Relaxed structures from a DFT study of Cl substituting for Co at the Σ5 (310)[001] symmetric tilt grain boundary in fluorite CoSi2

They can include metastable forms and reference structures, such as a clean host or a free molecule. Learned potentials proposed many of the starting structures, and made any amorphous part.

A slab (ClCo57Si116, net moment 0.9 μB), relaxed in r2SCAN with the first 30 atoms held:
174
Lattice="10.6311 0 0 0 8.4046 0 0 0 37.41" pbc="T T F"
Co 8.067 4.074 16.045
Si 1.344 8.139 16.164
Si 9.346 8.125 16.172
Si 1.404 2.187 16.713
Si 9.239 2.201 16.705
Co 5.44 6.574 16.734
Si 6.723 2.365 16.77
Si 3.931 2.54 16.78
Co 0.066 6.302 16.896
Co 10.599 3.744 17.556
Si 6.369 4.648 17.812
Co 4.032 4.795 17.834
Si 8.862 5.316 17.937
Co 2.718 0.79 18.036
Si 1.79 5.16 17.973
Si 3.649 7.077 18.015
Si 7.239 7.159 17.986
Co 8.003 0.861 18.071
Si 0.05 6.97 18.975
Si 9.291 2.719 19.149
Si 6.713 2.516 19.182
Si 1.285 2.681 19.154
Si 3.923 2.696 19.159
Co 5.461 6.512 19.225
Co 7.825 4.416 19.842
Si 6.624 0.042 19.986
Si 4.031 0.055 19.976
Si 9.226 0.244 19.969
Si 1.411 0.268 19.961
Co 2.617 4.339 19.97
Cl 3.918 0.478 5.458
Si 10.55 1.437 6.506
Si 4.05 5.522 6.853
Si 9.412 5.722 6.871
Si 1.225 5.793 6.876
Si 3.983 8.278 7.464
Co 2.606 4.098 7.576
Co 7.967 4.063 7.581
Si 1.294 8.146 7.611
Si 9.193 8.14 7.588
Si 6.661 8.341 7.72
Co 5.283 6.655 8.254
Si 1.27 2.388 8.369
Si 6.603 2.38 8.362
Si 9.268 2.399 8.426
Si 3.976 2.483 8.42
Co 10.577 6.62 8.65
Co 2.734 0.704 9.099
Si 6.633 4.948 9.201
Co 7.969 0.722 9.327
Si 1.334 4.912 9.278
Si 3.973 4.935 9.263
Si 9.246 4.876 9.267
Co -0.001 3.226 10.076
Co 5.303 3.262 10.091
Si 4.018 7.426 10.074
Si 6.61 7.409 10.078
Si 1.393 7.49 10.126
Si 9.251 7.482 10.201
Si 1.363 1.545 10.87
Si 3.981 1.55 10.887
Si 6.627 1.59 10.947
Co 2.694 5.779 10.948
Co 7.933 5.758 10.946
Si 9.319 1.564 10.959
Si 1.344 4.073 11.757
Si 3.99 4.074 11.787
Si 6.626 4.078 11.775
Si 9.282 4.066 11.752
Co 0.044 8.293 11.803
Co 5.308 8.274 11.773
Co 2.663 2.37 12.583
Co 7.965 2.401 12.629
Si 1.353 6.592 12.641
Si 9.302 6.604 12.623
Si 3.991 6.6 12.678
Si 6.646 6.607 12.66
Si 9.297 0.716 13.431
Co 10.616 4.895 13.415
Si 1.375 0.693 13.463
Si 4.012 0.729 13.477
Si 6.624 0.732 13.466
Co 5.308 4.9 13.498
Si 1.284 3.17 14.24
Si 3.922 3.248 14.282
Si 9.326 3.196 14.282
Si 6.683 3.259 14.307
Co 8.012 7.484 14.343
Co 2.677 7.46 14.377
Si 6.717 5.721 15.084
Si 9.319 5.746 15.108
Si 1.324 5.76 15.054
Co 10.626 1.395 15.156
Co 5.308 1.636 15.224
Si 3.962 5.668 15.238
Si 6.65 8.329 15.944
Co 2.462 4.044 15.957
Si 4.026 8.333 15.985
Co 5.304 1.787 20.725
Co 10.595 1.866 20.807
Si 1.343 6.004 20.832
Si 9.252 6.01 20.798
Si 3.96 5.982 20.881
Si 6.673 6.018 21.014
Si 9.229 3.546 21.624
Co 2.646 7.728 21.644
Si 1.321 3.53 21.663
Si 3.979 3.489 21.664
Si 6.601 3.497 21.659
Co 7.99 7.737 21.681
Si 1.309 1.005 22.491
Si 3.985 0.997 22.503
Si 6.614 0.993 22.511
Si 9.291 1.024 22.508
Co 10.588 5.203 22.469
Co 5.29 5.163 22.565
Co 2.651 2.677 23.327
Co 7.937 2.69 23.323
Si 1.319 6.87 23.339
Si 3.961 6.873 23.354
Si 6.624 6.886 23.379
Si 9.28 6.878 23.367
Co 5.294 0.154 24.202
Co 10.617 0.16 24.159
Si 3.96 4.335 24.22
Si 6.621 4.341 24.232
Si 1.303 4.363 24.171
Si 9.281 4.356 24.18
Si 1.31 1.843 24.989
Si 9.273 1.843 25.01
Si 3.982 1.857 25.026
Si 6.615 1.854 25.036
Co 7.934 6.031 25.048
Co 2.648 6.024 25.054
Si 1.357 7.762 25.808
Si 9.239 7.757 25.817
Co 5.295 3.547 25.936
Co 10.623 3.508 25.879
Si 3.974 7.72 25.892
Si 6.587 7.698 25.916
Co 2.644 1.032 26.689
Co 7.925 0.999 26.708
Si 1.308 5.205 26.722
Si 9.295 5.204 26.677
Si 3.903 5.182 26.776
Si 6.67 5.193 26.771
Co 10.626 6.972 27.404
Si 9.303 2.638 27.535
Si 1.286 2.66 27.563
Si 3.955 2.694 27.563
Si 6.65 2.716 27.612
Co 5.243 6.834 27.667
Si 1.266 0.211 28.345
Si 6.637 0.118 28.397
Si 3.932 0.201 28.386
Si 9.239 0.172 28.42
Co 8.121 4.363 28.449
Co 2.524 4.35 28.564
Si 9.394 6.152 29.03
Si 1.229 6.142 29.167
Co 5.304 1.801 29.27
Co 10.579 1.846 29.3
Si 6.543 5.894 29.251
Si 3.791 6.161 29.254
Si 4.199 3.628 29.944
Co 10.58 4.327 30.049
Co 2.517 7.827 30.05
Si 8.759 2.902 30.14
Co 7.922 7.539 30.076
Si 1.772 2.873 30.151
Co 6.561 3.639 30.223
Si 6.991 1.158 30.643
Si 3.635 1.241 30.692
Si 8.254 5.232 30.915

A slab (ClCo57Si116, net moment 0.9 μB), relaxed in r2SCAN with the first 30 atoms held:
174
Lattice="10.6311 0 0 0 8.4046 0 0 0 37.41" pbc="T T F"
Co 8.067 4.074 16.045
Si 1.344 8.139 16.164
Si 9.346 8.125 16.172
Si 1.404 2.187 16.713
Si 9.239 2.201 16.705
Co 5.44 6.574 16.734
Si 6.723 2.365 16.77
Si 3.931 2.54 16.78
Co 0.066 6.302 16.896
Co 10.599 3.744 17.556
Si 6.369 4.648 17.812
Co 4.032 4.795 17.834
Si 8.862 5.316 17.937
Co 2.718 0.79 18.036
Si 1.79 5.16 17.973
Si 3.649 7.077 18.015
Si 7.239 7.159 17.986
Co 8.003 0.861 18.071
Si 0.05 6.97 18.975
Si 9.291 2.719 19.149
Si 6.713 2.516 19.182
Si 1.285 2.681 19.154
Si 3.923 2.696 19.159
Co 5.461 6.512 19.225
Co 7.825 4.416 19.842
Si 6.624 0.042 19.986
Si 4.031 0.055 19.976
Si 9.226 0.244 19.969
Si 1.411 0.268 19.961
Co 2.617 4.339 19.97
Cl 6.759 0.262 5.468
Si 0.076 1.455 6.497
Si 9.45 5.794 6.849
Si 4.153 5.447 6.874
Si 1.256 5.734 6.899
Si 6.552 8.4 7.532
Co 2.663 4.057 7.555
Co 8 4.14 7.584
Si 9.369 8.138 7.623
Si 1.423 8.16 7.596
Si 3.983 8.29 7.729
Si 9.315 2.44 8.35
Co 5.33 6.639 8.265
Si 1.322 2.38 8.431
Si 4.042 2.425 8.366
Si 6.638 2.467 8.404
Co 0.086 6.619 8.665
Co 7.941 0.699 9.111
Si 6.653 4.962 9.211
Co 2.702 0.742 9.278
Si 1.382 4.862 9.28
Si 3.984 4.913 9.288
Si 9.292 4.931 9.259
Co 10.612 3.23 10.073
Co 5.326 3.261 10.103
Si 4.035 7.416 10.097
Si 6.637 7.424 10.073
Si 9.262 7.485 10.136
Si 1.417 7.501 10.19
Si 9.278 1.549 10.882
Si 1.327 1.571 10.933
Si 4.013 1.575 10.947
Si 6.663 1.559 10.887
Co 7.949 5.779 10.941
Co 2.701 5.765 10.96
Si 9.28 4.072 11.744
Si 1.342 4.068 11.765
Si 3.999 4.066 11.799
Si 6.639 4.091 11.775
Co 5.336 8.274 11.775
Co 10.629 8.299 11.798
Co 2.664 2.379 12.616
Co 7.967 2.39 12.594
Si 1.345 6.599 12.64
Si 9.298 6.605 12.626
Si 4.002 6.603 12.685
Si 6.658 6.605 12.66
Si 9.284 0.722 13.429
Co 10.61 4.896 13.414
Si 1.362 0.69 13.46
Si 4.019 0.728 13.476
Si 6.631 0.732 13.467
Co 5.315 4.9 13.504
Si 1.275 3.175 14.251
Si 9.318 3.192 14.27
Si 3.927 3.256 14.298
Si 6.692 3.252 14.295
Co 2.676 7.461 14.371
Co 8.015 7.485 14.351
Si 6.721 5.72 15.086
Si 9.319 5.745 15.108
Si 1.323 5.763 15.053
Co 10.62 1.395 15.154
Co 5.312 1.637 15.224
Si 3.961 5.672 15.238
Si 6.649 8.33 15.947
Co 2.458 4.048 15.962
Si 4.026 8.332 15.98
Co 5.304 1.787 20.725
Co 10.595 1.866 20.807
Si 1.343 6.003 20.832
Si 9.252 6.01 20.798
Si 3.96 5.982 20.881
Si 6.673 6.018 21.014
Si 9.229 3.545 21.624
Co 2.646 7.727 21.643
Si 1.321 3.53 21.664
Si 3.979 3.489 21.664
Si 6.601 3.497 21.659
Co 7.99 7.737 21.681
Si 1.31 1.005 22.491
Si 3.985 0.997 22.504
Si 6.614 0.993 22.51
Si 9.291 1.024 22.507
Co 10.588 5.203 22.469
Co 5.29 5.163 22.565
Co 2.651 2.677 23.328
Co 7.937 2.69 23.322
Si 1.319 6.87 23.339
Si 3.961 6.873 23.354
Si 6.624 6.886 23.379
Si 9.28 6.877 23.367
Co 5.294 0.154 24.202
Co 10.617 0.16 24.159
Si 3.959 4.335 24.221
Si 6.621 4.341 24.232
Si 1.303 4.363 24.171
Si 9.281 4.356 24.18
Si 1.31 1.843 24.989
Si 9.273 1.843 25.01
Si 3.982 1.857 25.027
Si 6.615 1.854 25.036
Co 7.934 6.031 25.048
Co 2.648 6.024 25.055
Si 1.357 7.763 25.808
Si 9.239 7.757 25.817
Co 5.295 3.547 25.937
Co 10.622 3.508 25.879
Si 3.974 7.72 25.892
Si 6.587 7.698 25.916
Co 2.644 1.032 26.689
Co 7.926 0.999 26.708
Si 1.308 5.205 26.722
Si 9.295 5.204 26.677
Si 3.903 5.182 26.776
Si 6.67 5.193 26.771
Co 10.626 6.971 27.404
Si 9.303 2.638 27.535
Si 1.286 2.66 27.563
Si 3.955 2.694 27.564
Si 6.65 2.716 27.612
Co 5.243 6.834 27.667
Si 1.266 0.211 28.345
Si 6.637 0.118 28.397
Si 3.932 0.202 28.386
Si 9.239 0.172 28.419
Co 8.12 4.362 28.449
Co 2.523 4.35 28.565
Si 9.394 6.151 29.03
Si 1.229 6.142 29.167
Co 5.305 1.801 29.27
Co 10.579 1.845 29.3
Si 6.543 5.894 29.252
Si 3.79 6.162 29.255
Si 4.199 3.628 29.944
Co 10.581 4.327 30.049
Co 2.516 7.827 30.049
Si 8.759 2.902 30.141
Co 7.923 7.539 30.076
Si 1.772 2.871 30.152
Co 6.561 3.64 30.224
Si 6.991 1.158 30.643
Si 3.637 1.241 30.692
Si 8.255 5.232 30.916

A slab (ClCo57Si116, net moment 0.9 μB), relaxed in r2SCAN with the first 30 atoms held:
174
Lattice="10.6311 0 0 0 8.4046 0 0 0 37.41" pbc="T T F"
Co 8.067 4.074 16.045
Si 1.344 8.139 16.164
Si 9.346 8.125 16.172
Si 1.404 2.187 16.713
Si 9.239 2.201 16.705
Co 5.44 6.574 16.734
Si 6.723 2.365 16.77
Si 3.931 2.54 16.78
Co 0.066 6.302 16.896
Co 10.599 3.744 17.556
Si 6.369 4.648 17.812
Co 4.032 4.795 17.834
Si 8.862 5.316 17.937
Co 2.718 0.79 18.036
Si 1.79 5.16 17.973
Si 3.649 7.077 18.015
Si 7.239 7.159 17.986
Co 8.003 0.861 18.071
Si 0.05 6.97 18.975
Si 9.291 2.719 19.149
Si 6.713 2.516 19.182
Si 1.285 2.681 19.154
Si 3.923 2.696 19.159
Co 5.461 6.512 19.225
Co 7.825 4.416 19.842
Si 6.624 0.042 19.986
Si 4.031 0.055 19.976
Si 9.226 0.244 19.969
Si 1.411 0.268 19.961
Co 2.617 4.339 19.97
Cl 6.64 2.932 6.187
Si 0.051 1.482 6.505
Si 9.417 5.745 6.841
Si 3.928 5.637 6.854
Si 1.252 5.718 6.882
Co 8.033 4.105 7.513
Si 9.282 8.192 7.538
Co 2.605 4.058 7.583
Si 1.436 8.207 7.593
Si 6.75 8.148 7.673
Si 3.966 8.332 7.685
Co 5.299 6.616 8.278
Si 3.941 2.382 8.361
Si 6.665 2.409 8.404
Si 9.333 2.454 8.421
Si 1.311 2.372 8.468
Co 0.018 6.66 8.539
Co 7.959 0.761 9.188
Si 3.971 4.918 9.238
Si 6.682 4.963 9.181
Co 2.66 0.708 9.335
Si 1.337 4.913 9.287
Si 9.287 4.936 9.254
Co 5.335 3.236 9.979
Co 10.622 3.258 10.106
Si 4.033 7.419 10.088
Si 6.63 7.44 10.083
Si 9.276 7.489 10.133
Si 1.355 7.453 10.163
Si 4.016 1.578 10.929
Si 6.647 1.565 10.94
Si 9.299 1.564 10.925
Co 2.703 5.764 10.943
Co 7.944 5.781 10.929
Si 1.309 1.573 10.959
Si 4.016 4.061 11.749
Si 6.625 4.081 11.728
Si 1.353 4.08 11.775
Si 9.267 4.082 11.76
Co 5.33 8.278 11.783
Co 10.63 8.287 11.805
Co 2.682 2.388 12.608
Co 7.956 2.398 12.615
Si 1.348 6.595 12.634
Si 9.294 6.599 12.621
Si 3.996 6.599 12.671
Si 6.655 6.602 12.655
Si 9.284 0.723 13.435
Co 10.613 4.896 13.42
Si 1.366 0.695 13.454
Si 4.017 0.727 13.48
Si 6.627 0.731 13.477
Co 5.316 4.888 13.473
Si 1.283 3.175 14.248
Si 9.319 3.196 14.276
Si 3.935 3.256 14.294
Si 6.685 3.256 14.299
Co 8.011 7.482 14.345
Co 2.674 7.461 14.369
Si 6.709 5.717 15.074
Si 9.317 5.745 15.107
Si 1.325 5.764 15.056
Co 10.625 1.396 15.155
Co 5.311 1.635 15.227
Si 3.971 5.674 15.221
Si 6.65 8.327 15.947
Co 2.466 4.05 15.958
Si 4.025 8.328 15.979
Co 5.304 1.787 20.725
Co 10.595 1.866 20.807
Si 1.343 6.003 20.832
Si 9.252 6.01 20.798
Si 3.961 5.982 20.881
Si 6.673 6.018 21.014
Si 9.229 3.545 21.624
Co 2.645 7.728 21.643
Si 1.321 3.53 21.664
Si 3.979 3.489 21.664
Si 6.601 3.497 21.659
Co 7.99 7.737 21.681
Si 1.309 1.005 22.491
Si 3.985 0.997 22.504
Si 6.614 0.993 22.51
Si 9.291 1.024 22.507
Co 10.588 5.203 22.469
Co 5.29 5.163 22.566
Co 2.651 2.677 23.328
Co 7.937 2.689 23.323
Si 1.318 6.87 23.339
Si 3.961 6.873 23.353
Si 6.624 6.886 23.379
Si 9.28 6.877 23.367
Co 5.294 0.154 24.201
Co 10.616 0.159 24.159
Si 3.959 4.335 24.221
Si 6.622 4.341 24.232
Si 1.303 4.363 24.171
Si 9.281 4.356 24.18
Si 1.31 1.843 24.99
Si 9.273 1.843 25.011
Si 3.982 1.856 25.027
Si 6.615 1.854 25.036
Co 7.934 6.031 25.048
Co 2.648 6.024 25.054
Si 1.357 7.762 25.808
Si 9.239 7.757 25.817
Co 5.295 3.547 25.937
Co 10.622 3.508 25.88
Si 3.973 7.72 25.891
Si 6.587 7.698 25.916
Co 2.644 1.032 26.689
Co 7.926 0.999 26.708
Si 1.308 5.205 26.722
Si 9.295 5.204 26.678
Si 3.903 5.182 26.776
Si 6.67 5.193 26.771
Co 10.626 6.971 27.404
Si 9.303 2.639 27.536
Si 1.286 2.66 27.563
Si 3.956 2.694 27.563
Si 6.65 2.716 27.612
Co 5.243 6.834 27.666
Si 1.266 0.21 28.345
Si 6.637 0.118 28.397
Si 3.932 0.201 28.386
Si 9.239 0.172 28.419
Co 8.12 4.364 28.45
Co 2.524 4.35 28.564
Si 9.394 6.152 29.03
Si 1.229 6.141 29.167
Co 5.304 1.801 29.271
Co 10.579 1.845 29.3
Si 6.54 5.894 29.252
Si 3.791 6.16 29.254
Si 4.198 3.628 29.944
Co 2.517 7.826 30.049
Si 8.759 2.9 30.14
Co 10.579 4.328 30.051
Co 7.922 7.538 30.075
Si 1.77 2.875 30.152
Co 6.561 3.638 30.225
Si 6.991 1.156 30.643
Si 3.633 1.242 30.69
Si 8.254 5.231 30.914

A slab (ClCo57Si116, net moment 2.2 μB), relaxed in r2SCAN with the first 30 atoms held:
174
Lattice="10.6311 0 0 0 8.4046 0 0 0 37.41" pbc="T T F"
Co 8.067 4.074 16.045
Si 1.344 8.139 16.164
Si 9.346 8.125 16.172
Si 1.404 2.187 16.713
Si 9.239 2.201 16.705
Co 5.44 6.574 16.734
Si 6.723 2.365 16.77
Si 3.931 2.54 16.78
Co 0.066 6.302 16.896
Co 10.599 3.744 17.556
Si 6.369 4.648 17.812
Co 4.032 4.795 17.834
Si 8.862 5.316 17.937
Co 2.718 0.79 18.036
Si 1.79 5.16 17.973
Si 3.649 7.077 18.015
Si 7.239 7.159 17.986
Co 8.003 0.861 18.071
Si 0.05 6.97 18.975
Si 9.291 2.719 19.149
Si 6.713 2.516 19.182
Si 1.285 2.681 19.154
Si 3.923 2.696 19.159
Co 5.461 6.512 19.225
Co 7.825 4.416 19.842
Si 6.624 0.042 19.986
Si 4.031 0.055 19.976
Si 9.226 0.244 19.969
Si 1.411 0.268 19.961
Co 2.617 4.339 19.97
Cl 6.786 3.022 5.742
Si 0.027 1.429 6.498
Co 5.421 1.613 6.805
Si 1.233 5.709 6.845
Si 9.354 5.72 6.842
Si 3.866 5.779 6.902
Co 7.947 4.024 7.464
Co 2.627 4.094 7.557
Si 1.425 8.188 7.584
Si 9.215 8.187 7.551
Si 4.041 8.373 7.627
Si 6.639 8.327 7.653
Co 5.325 6.61 8.314
Si 1.314 2.389 8.422
Si 3.985 2.43 8.381
Si 9.307 2.427 8.396
Si 6.649 2.393 8.54
Co 10.617 6.623 8.504
Si 3.981 4.912 9.249
Si 6.665 4.938 9.172
Si 9.248 4.899 9.225
Co 2.673 0.721 9.262
Co 7.995 0.737 9.26
Si 1.339 4.912 9.268
Co 5.312 3.267 10.1
Co 10.618 3.253 10.073
Si 4.025 7.431 10.068
Si 6.638 7.435 10.072
Si 1.347 7.461 10.122
Si 9.292 7.462 10.137
Si 1.323 1.564 10.925
Si 3.997 1.567 10.923
Si 9.316 1.565 10.944
Co 2.685 5.776 10.934
Co 7.945 5.761 10.924
Si 6.645 1.567 10.957
Si 9.278 4.068 11.749
Si 1.345 4.071 11.755
Si 3.986 4.084 11.792
Si 6.633 4.091 11.777
Co 0.014 8.282 11.804
Co 5.323 8.274 11.772
Co 2.666 2.382 12.607
Co 7.964 2.401 12.629
Si 1.348 6.595 12.63
Si 6.655 6.602 12.649
Si 9.294 6.598 12.612
Si 3.99 6.601 12.664
Si 9.294 0.719 13.429
Co 10.614 4.895 13.409
Si 1.364 0.693 13.452
Si 4.013 0.727 13.476
Si 6.626 0.729 13.473
Co 5.31 4.906 13.505
Si 1.278 3.176 14.247
Si 9.325 3.197 14.281
Si 3.929 3.255 14.292
Si 6.682 3.26 14.306
Co 8.014 7.483 14.341
Co 2.673 7.459 14.369
Si 6.721 5.724 15.083
Si 9.322 5.745 15.102
Si 1.321 5.761 15.052
Co 10.625 1.396 15.156
Co 5.31 1.634 15.225
Si 3.958 5.674 15.237
Si 6.652 8.327 15.944
Co 2.46 4.048 15.96
Si 4.023 8.329 15.979
Co 5.303 1.786 20.725
Co 10.596 1.866 20.807
Si 1.343 6.003 20.834
Si 9.254 6.01 20.798
Si 3.958 5.981 20.878
Si 6.676 6.02 21.012
Si 9.231 3.545 21.622
Co 2.645 7.729 21.641
Si 1.322 3.53 21.666
Si 3.976 3.488 21.666
Si 6.601 3.497 21.656
Co 7.991 7.736 21.682
Si 1.313 1.008 22.488
Si 3.984 0.998 22.505
Si 6.615 0.993 22.508
Si 9.297 1.02 22.512
Co 10.589 5.203 22.472
Co 5.29 5.163 22.559
Co 2.649 2.676 23.335
Co 7.939 2.689 23.318
Si 1.323 6.87 23.339
Si 3.965 6.877 23.348
Si 6.626 6.884 23.381
Si 9.285 6.882 23.37
Co 0.001 0.162 24.162
Co 5.295 0.155 24.2
Si 3.959 4.339 24.219
Si 6.626 4.344 24.221
Si 1.299 4.36 24.179
Si 9.278 4.358 24.176
Si 1.319 1.843 25.011
Si 9.27 1.834 25.004
Si 3.988 1.859 25.03
Si 6.615 1.856 25.03
Co 2.655 6.029 25.046
Co 7.936 6.031 25.054
Si 9.258 7.749 25.816
Si 1.373 7.771 25.819
Co 10.596 3.503 25.881
Co 5.299 3.556 25.922
Si 3.98 7.714 25.896
Si 6.587 7.698 25.909
Co 2.679 1.03 26.712
Co 7.926 0.983 26.692
Si 1.301 5.209 26.689
Si 9.283 5.2 26.69
Si 3.906 5.196 26.787
Si 6.662 5.188 26.768
Co 0.009 6.964 27.408
Si 1.262 2.628 27.543
Si 9.274 2.633 27.549
Si 3.989 2.709 27.578
Si 6.657 2.709 27.582
Co 5.254 6.856 27.682
Si 1.29 0.2 28.362
Si 3.98 0.232 28.422
Si 6.657 0.157 28.411
Si 9.258 0.164 28.407
Co 2.468 4.322 28.48
Co 8.065 4.352 28.496
Si 9.441 6.136 29.039
Si 6.668 6.044 29.169
Si 1.275 6.124 29.175
Co 10.559 1.833 29.28
Co 5.376 1.878 29.341
Si 3.846 6.073 29.318
Si 4.075 3.621 29.939
Co 10.548 4.282 29.976
Si 1.74 2.859 30.141
Co 8.001 7.546 30.09
Co 2.582 7.825 30.062
Si 8.647 2.878 30.155
Si 7.05 1.092 30.654
Si 3.695 1.268 30.735
Si 8.265 5.203 30.867

A slab (ClCo57Si116, net moment 1.1 μB), relaxed in r2SCAN with the first 30 atoms held:
174
Lattice="10.6311 0 0 0 8.4046 0 0 0 37.41" pbc="T T F"
Co 8.067 4.074 16.045
Si 1.344 8.139 16.164
Si 9.346 8.125 16.172
Si 1.404 2.187 16.713
Si 9.239 2.201 16.705
Co 5.44 6.574 16.734
Si 6.723 2.365 16.77
Si 3.931 2.54 16.78
Co 0.066 6.302 16.896
Co 10.599 3.744 17.556
Si 6.369 4.648 17.812
Co 4.032 4.795 17.834
Si 8.862 5.316 17.937
Co 2.718 0.79 18.036
Si 1.79 5.16 17.973
Si 3.649 7.077 18.015
Si 7.239 7.159 17.986
Co 8.003 0.861 18.071
Si 0.05 6.97 18.975
Si 9.291 2.719 19.149
Si 6.713 2.516 19.182
Si 1.285 2.681 19.154
Si 3.923 2.696 19.159
Co 5.461 6.512 19.225
Co 7.825 4.416 19.842
Si 6.624 0.042 19.986
Si 4.031 0.055 19.976
Si 9.226 0.244 19.969
Si 1.411 0.268 19.961
Co 2.617 4.339 19.97
Si 10.624 1.451 6.502
Co 5.287 1.533 6.808
Si 9.372 5.75 6.824
Si 1.227 5.725 6.863
Si 3.939 5.678 6.882
Co 2.614 4.083 7.545
Co 7.978 4.1 7.561
Si 1.393 8.197 7.586
Si 9.221 8.179 7.566
Si 3.966 8.306 7.597
Si 6.634 8.349 7.654
Co 5.323 6.604 8.298
Si 1.301 2.383 8.418
Si 3.968 2.435 8.4
Si 6.643 2.421 8.401
Si 9.284 2.43 8.397
Co 0 6.636 8.541
Si 3.979 4.898 9.248
Si 6.645 4.932 9.205
Si 9.268 4.924 9.246
Co 2.662 0.712 9.265
Co 7.988 0.727 9.274
Si 1.341 4.91 9.271
Co 5.308 3.253 10.104
Co 10.616 3.25 10.077
Si 4.024 7.426 10.056
Si 6.633 7.428 10.064
Si 1.349 7.46 10.143
Si 9.289 7.468 10.154
Si 1.318 1.562 10.93
Si 3.994 1.557 10.922
Si 6.642 1.575 10.928
Si 9.314 1.562 10.945
Co 2.696 5.77 10.935
Co 7.941 5.765 10.936
Si 1.345 4.071 11.759
Si 3.99 4.077 11.795
Si 6.629 4.087 11.775
Si 9.278 4.07 11.752
Co 0.016 8.284 11.821
Co 5.321 8.269 11.762
Co 2.665 2.381 12.606
Co 7.961 2.401 12.621
Si 1.354 6.593 12.634
Si 9.294 6.6 12.62
Si 3.992 6.599 12.668
Si 6.652 6.604 12.656
Si 9.287 0.722 13.434
Co 10.615 4.896 13.412
Si 1.37 0.693 13.461
Si 4.014 0.725 13.472
Si 6.625 0.729 13.463
Co 5.31 4.905 13.506
Si 1.278 3.176 14.248
Si 9.323 3.198 14.279
Si 3.928 3.255 14.291
Si 6.683 3.259 14.304
Co 8.011 7.484 14.347
Co 2.679 7.458 14.373
Si 6.72 5.722 15.085
Si 9.321 5.747 15.105
Si 1.323 5.762 15.053
Co 10.624 1.397 15.156
Co 5.31 1.635 15.222
Si 3.96 5.67 15.24
Si 6.65 8.329 15.946
Co 2.459 4.047 15.96
Si 4.025 8.332 15.983
Co 5.303 1.788 20.723
Co 10.597 1.862 20.809
Si 1.345 6.005 20.828
Si 9.25 6.011 20.791
Si 3.962 5.981 20.878
Si 6.678 6.023 21.012
Si 9.235 3.546 21.614
Co 2.643 7.73 21.639
Si 1.321 3.526 21.665
Si 3.971 3.486 21.672
Si 6.604 3.495 21.656
Co 7.997 7.737 21.685
Si 1.298 0.996 22.502
Si 3.978 1.002 22.493
Si 6.62 0.993 22.504
Si 9.316 1.005 22.53
Co 10.584 5.208 22.458
Co 5.298 5.165 22.561
Co 2.635 2.664 23.348
Co 7.956 2.685 23.313
Si 1.306 6.875 23.325
Si 3.969 6.88 23.332
Si 6.64 6.885 23.388
Si 9.291 6.888 23.379
Co 0.007 0.147 24.211
Co 5.285 0.163 24.183
Si 3.948 4.34 24.195
Si 1.29 4.363 24.163
Si 6.654 4.356 24.206
Si 9.281 4.365 24.171
Si 1.313 1.847 25.033
Si 3.962 1.84 25.044
Si 6.63 1.842 25.016
Si 9.285 1.839 25.013
Co 2.634 6.043 25.012
Co 7.967 6.048 25.078
Co 5.304 3.537 25.866
Co 10.6 3.531 25.869
Si 1.333 7.728 25.883
Si 3.945 7.743 25.858
Si 6.595 7.722 25.879
Si 9.339 7.7 25.914
Co 7.96 0.967 26.69
Si 1.327 5.189 26.665
Si 3.955 5.212 26.679
Si 6.633 5.195 26.713
Si 9.28 5.189 26.733
Co 2.632 1.028 26.792
Si 3.998 2.726 27.544
Si 6.624 2.673 27.517
Si 9.265 2.685 27.524
Si 1.254 2.709 27.57
Co 0.1 6.857 27.638
Co 5.228 6.939 27.61
Si 1.171 0.292 28.318
Si 4.099 0.328 28.349
Si 9.249 0.128 28.405
Si 6.667 0.191 28.415
Co 2.605 4.41 28.41
Co 7.911 4.305 28.474
Si 9.3 6.026 29.105
Si 6.647 6.127 29.082
Co 10.481 1.856 29.227
Si 4.295 5.604 29.173
Co 5.39 1.905 29.28
Si 1.038 5.686 29.437
Si 1.353 3.315 30.037
Si 3.818 3.325 30.043
Co 7.984 7.574 30.07
Co 9.819 4.122 30.263
Co 5.911 4.379 30.308
Si 7.762 3.007 30.366
Si 6.816 0.865 30.846
Si 7.904 5.398 31.018
Cl 1.613 6.826 31.135
Si 5.501 2.6 31.668
